Relaxed structures from a DFT study of N on O's site in amorphous InGaZnO4 of low density (4.75 g/cm³)

They can include metastable forms and reference structures, such as a clean host or a free molecule. Learned potentials proposed many of the starting structures, and made any amorphous part.

A periodic cell (Ga24In24NO95Zn24, charge -1), relaxed in r2SCAN:
168
Lattice="13.9141 0 0 0 13.9141 0 0 0 13.9141" pbc="T T T"
O 12.019 2.224 0.045
O 4.123 10.124 0.05
O 6.467 8.988 0.078
O 3.621 5.922 0.246
O 11.029 8.834 0.256
Zn 2.271 9.838 0.353
Zn 4.793 1.529 0.508
O 6.531 12.319 0.467
O 6.817 1.58 0.565
In 7.357 7.193 0.571
O 4.018 13.677 0.589
In 11.084 10.96 0.669
In 13.239 8.485 0.782
O 0.324 5.58 0.915
O 1.375 8.245 0.942
O 8.981 10.988 0.998
O 13.084 10.545 1.157
Zn 9.364 4.856 1.299
O 11.308 4.399 1.433
Zn 2.145 6.515 1.405
Zn 5.177 9.102 1.54
O 4.88 3.255 1.597
Ga 5.114 12.61 1.59
O 9.003 6.661 1.771
O 11.117 0.507 2.044
Zn 10.394 7.948 1.988
Zn 6.702 2.715 2.133
O 2.124 10.926 2.129
Zn 12.78 5.549 2.151
In 11.601 2.503 2.365
O 6.229 7.289 2.375
O 12.262 7.485 2.378
O 8.035 4.174 2.543
O 4.978 10.984 2.667
O 3.838 8.497 2.803
Ga 9.125 10.929 2.821
In 0.214 11.232 2.804
O 10.845 11.685 2.775
Zn 4.077 4.137 3.069
O 2.842 5.682 3.066
Zn 7.525 6.055 3.202
O 9.581 9.21 3.223
O 5.626 13.452 3.222
Ga 3.304 10.178 3.314
O 13.362 2.487 3.421
O 13.485 13.104 3.358
Ga 11.606 13.215 3.35
O 7.036 2.063 3.943
O 10.146 2.637 3.944
In 4.731 7.009 3.93
O 12.52 5.267 4.038
O 7.91 11.559 4.015
Ga 6.092 11.817 3.974
Ga 8.434 3.286 4.127
O 5.64 5.121 4.205
Zn 12.614 7.201 4.38
O 3.913 2.853 4.559
Ga 1.832 5.855 4.636
O 0.708 7.316 4.612
O 13.823 10.204 4.569
In 5.32 1.229 4.731
O 8.47 6.721 4.717
In 13.651 0.851 4.775
Ga 13.255 3.811 4.799
O 11.66 0.113 5.002
O 2.767 9.862 5.018
In 9.482 8.42 5.106
O 1.078 4.296 5.208
Ga 1.15 8.988 5.201
O 5.501 11.064 5.545
O 3.376 6.162 5.633
O 11.434 8.028 5.63
O 8.272 4.156 5.705
O 4.287 13.7 5.733
O 1.445 1.141 5.751
In 10.709 1.798 5.786
Zn 2.229 2.839 5.802
O 5.752 7.497 5.855
O 12.583 2.609 6.026
In 4.691 4.358 5.966
Zn 8.329 11.501 5.975
Zn 13.844 11.413 6.179
In 7.369 6.081 6.296
O 8.17 9.528 6.31
O 1.565 12.205 6.519
In 5.976 9.376 6.732
Ga 5.33 12.571 6.72
O 7.098 12.921 6.749
Zn 2.559 13.825 6.732
O 5.717 2.071 6.788
O 9.084 1.493 6.945
O 9.762 12.349 6.861
O 1.074 9.134 7.042
Zn 3.973 7.205 7.116
In 7.534 2.937 7.176
Zn 11.986 8.965 7.151
O 12.442 10.848 7.209
O 3.319 3.493 7.296
In 2.705 10.633 7.279
O 6.12 4.828 7.462
O 4.05 9.074 7.567
O 8.579 6.797 7.895
O 4.196 11.946 7.997
In 8.603 13.662 8.035
Ga 4.356 2.228 8.125
Zn 8.528 8.769 8.235
O 3.404 0.712 8.41
In 10.935 11.55 8.365
O 10.309 9.394 8.469
O 6.767 9.437 8.694
O 8.556 3.721 8.77
Ga 0.646 9.123 8.842
O 4.09 6.58 8.9
O 12.851 8.488 8.908
Ga 8.609 5.526 9.204
O 1.528 10.721 9.237
O 7.705 0.772 9.635
In 5.265 5.113 9.644
O 6.261 12.226 9.634
O 9.89 12.896 9.577
O 5.171 2.95 9.656
In 4.245 13.226 9.695
Zn 3.649 8.176 9.818
Ga 11.475 9.146 9.941
Ga 5.895 10.455 9.938
O 1.6 8.082 10.018
Zn 8.026 2.555 10.128
O 7.123 5.769 10.294
O 4.107 10.019 10.321
O 11.61 10.901 10.381
O 9.759 5.268 10.637
Ga 2.454 10.781 10.845
Ga 6.996 13.434 10.838
O 10.975 7.944 11.194
Zn 11.275 6.091 11.331
O 3.047 12.47 11.27
N 5.339 0.312 11.354
Ga 5.393 2.203 11.387
In 10.069 11.957 11.416
O 4.505 5.044 11.626
O 7.152 3.043 11.742
O 6.323 10.164 11.708
Ga 1.099 8.154 11.785
O 4.058 7.895 11.853
In 8.128 5.281 12.062
O 1.566 6.312 12.124
O 8.087 12.616 12.079
O 1.66 9.851 12.268
O 9.33 10.159 12.26
Ga 3.401 6.28 12.367
O 12.374 5.026 12.485
Ga 9.976 8.507 12.641
Ga 4.978 9.281 12.59
Zn 4.14 13.3 12.638
O 13.41 7.714 12.689
O 4.393 2.587 12.861
O 8.754 7.182 12.87
Ga 0.014 5.93 13.09
O 11.233 12.462 13.132
O 9.175 0.902 13.34
Zn 8.161 2.51 13.347
In 7.573 10.788 13.301
O 9.497 4.039 13.361
Ga 11.371 3.856 13.519
In 4.987 4.408 13.684
O 6.876 5.277 13.751
In 11.044 0.427 13.881
Zn 7.664 13.767 13.885

A periodic cell (Ga24In24NO95Zn24, charge -1), relaxed in HSE06:
168
Lattice="13.9141 0 0 0 13.9141 0 0 0 13.9141" pbc="T T T"
O 6.494 8.977 0.084
O 4.125 10.046 0.087
O 3.598 5.894 0.234
O 11.022 8.856 0.247
Zn 2.266 9.813 0.366
Zn 4.797 1.545 0.505
O 6.543 12.31 0.483
O 6.824 1.584 0.568
In 7.364 7.178 0.563
O 4.035 13.682 0.585
In 11.085 10.97 0.667
In 13.233 8.489 0.79
O 0.308 5.547 0.9
O 1.355 8.223 0.954
O 8.988 10.987 0.988
O 13.07 10.537 1.182
Zn 9.377 4.851 1.294
O 11.313 4.36 1.422
Zn 2.117 6.474 1.4
O 4.884 3.273 1.59
Zn 5.204 9.089 1.568
Ga 5.128 12.628 1.597
O 9.01 6.659 1.755
O 11.16 0.52 2.015
Zn 10.388 7.969 1.977
Zn 6.702 2.724 2.132
Zn 12.765 5.544 2.144
O 2.117 10.912 2.134
In 11.611 2.498 2.37
O 6.239 7.277 2.365
O 12.255 7.478 2.363
O 8.051 4.172 2.543
O 4.976 11.009 2.677
Ga 9.126 10.944 2.81
In 0.221 11.236 2.806
O 10.835 11.717 2.756
O 3.88 8.511 2.86
Zn 4.069 4.14 3.07
O 2.824 5.68 3.076
Zn 7.551 6.062 3.196
O 9.584 9.228 3.224
O 5.634 13.464 3.227
Ga 3.313 10.19 3.319
O 13.498 13.108 3.345
Ga 11.624 13.229 3.33
O 13.359 2.497 3.43
O 7.032 2.067 3.944
O 10.149 2.617 3.942
In 4.756 7.009 3.946
O 12.523 5.268 4.037
O 7.918 11.572 4.008
Ga 6.101 11.832 3.975
Ga 8.441 3.274 4.12
O 5.625 5.125 4.207
Zn 12.611 7.198 4.384
O 3.923 2.859 4.566
Ga 1.836 5.871 4.65
O 0.709 7.329 4.635
O 13.825 10.223 4.568
In 5.321 1.247 4.743
O 8.467 6.732 4.724
In 13.666 0.859 4.754
Ga 13.258 3.823 4.811
O 11.683 0.134 4.976
O 2.742 9.908 5.011
In 9.473 8.429 5.093
O 1.076 4.313 5.219
Ga 1.151 9.007 5.205
O 3.384 6.172 5.637
O 11.415 8.04 5.621
O 5.542 11.083 5.555
O 1.444 1.143 5.738
O 8.274 4.156 5.689
O 4.311 13.713 5.736
In 10.724 1.796 5.782
Zn 2.224 2.847 5.807
O 5.771 7.505 5.857
O 12.575 2.625 6.027
In 4.686 4.373 5.965
Zn 8.329 11.515 5.982
Zn 13.841 11.404 6.197
In 7.373 6.081 6.294
O 8.178 9.53 6.305
O 1.553 12.207 6.561
In 5.985 9.384 6.727
Ga 5.342 12.581 6.73
Zn 2.563 13.823 6.729
O 5.736 2.072 6.799
O 7.11 12.918 6.795
O 9.107 1.5 6.943
O 9.771 12.348 6.881
O 1.078 9.142 7.046
Zn 3.982 7.224 7.122
In 7.547 2.94 7.153
Zn 11.959 8.964 7.158
O 12.432 10.844 7.226
O 3.333 3.495 7.288
In 2.701 10.643 7.302
O 6.121 4.834 7.438
O 4.057 9.1 7.514
O 8.565 6.783 7.9
O 4.178 11.979 7.987
In 8.635 13.674 8.038
Ga 4.366 2.237 8.124
Zn 8.52 8.761 8.234
O 3.414 0.726 8.413
In 10.94 11.548 8.379
O 10.299 9.397 8.484
O 6.761 9.447 8.689
O 8.54 3.707 8.76
Ga 0.636 9.112 8.839
O 4.104 6.585 8.901
O 12.841 8.483 8.909
Ga 8.592 5.505 9.198
O 1.512 10.703 9.249
O 7.716 0.742 9.637
O 9.915 12.9 9.585
O 5.163 2.966 9.657
In 5.256 5.115 9.653
O 6.213 12.207 9.665
In 4.227 13.232 9.696
Zn 3.624 8.147 9.855
Ga 11.469 9.142 9.943
Ga 5.871 10.433 9.948
O 1.574 8.073 10.027
Zn 8.04 2.527 10.119
O 7.116 5.745 10.296
O 4.082 10 10.289
O 11.595 10.893 10.39
O 9.746 5.26 10.625
Ga 2.449 10.771 10.845
Ga 6.975 13.421 10.833
O 10.981 7.941 11.2
N 5.324 0.32 11.338
Zn 11.271 6.082 11.297
O 3.035 12.464 11.26
Ga 5.394 2.207 11.378
In 10.062 11.954 11.417
O 4.482 5.04 11.619
O 7.162 3.023 11.727
O 6.292 10.154 11.723
Ga 1.079 8.154 11.793
O 4.066 7.876 11.867
In 8.133 5.283 12.057
O 1.549 6.313 12.122
O 8.078 12.613 12.072
O 9.309 10.156 12.243
O 1.662 9.839 12.271
Ga 3.379 6.267 12.364
O 12.366 5.022 12.47
Ga 9.971 8.512 12.635
Ga 4.999 9.235 12.632
Zn 4.111 13.324 12.624
O 13.406 7.711 12.71
O 4.404 2.597 12.855
O 8.759 7.177 12.867
Ga 0.001 5.921 13.084
O 11.225 12.463 13.13
Zn 8.169 2.493 13.327
In 7.569 10.792 13.293
O 9.19 0.89 13.362
O 9.501 4.037 13.355
Ga 11.374 3.84 13.499
In 4.98 4.412 13.674
O 6.86 5.288 13.72
In 11.066 0.432 13.857
O 12.037 2.213 13.905
Zn 7.671 13.766 13.902
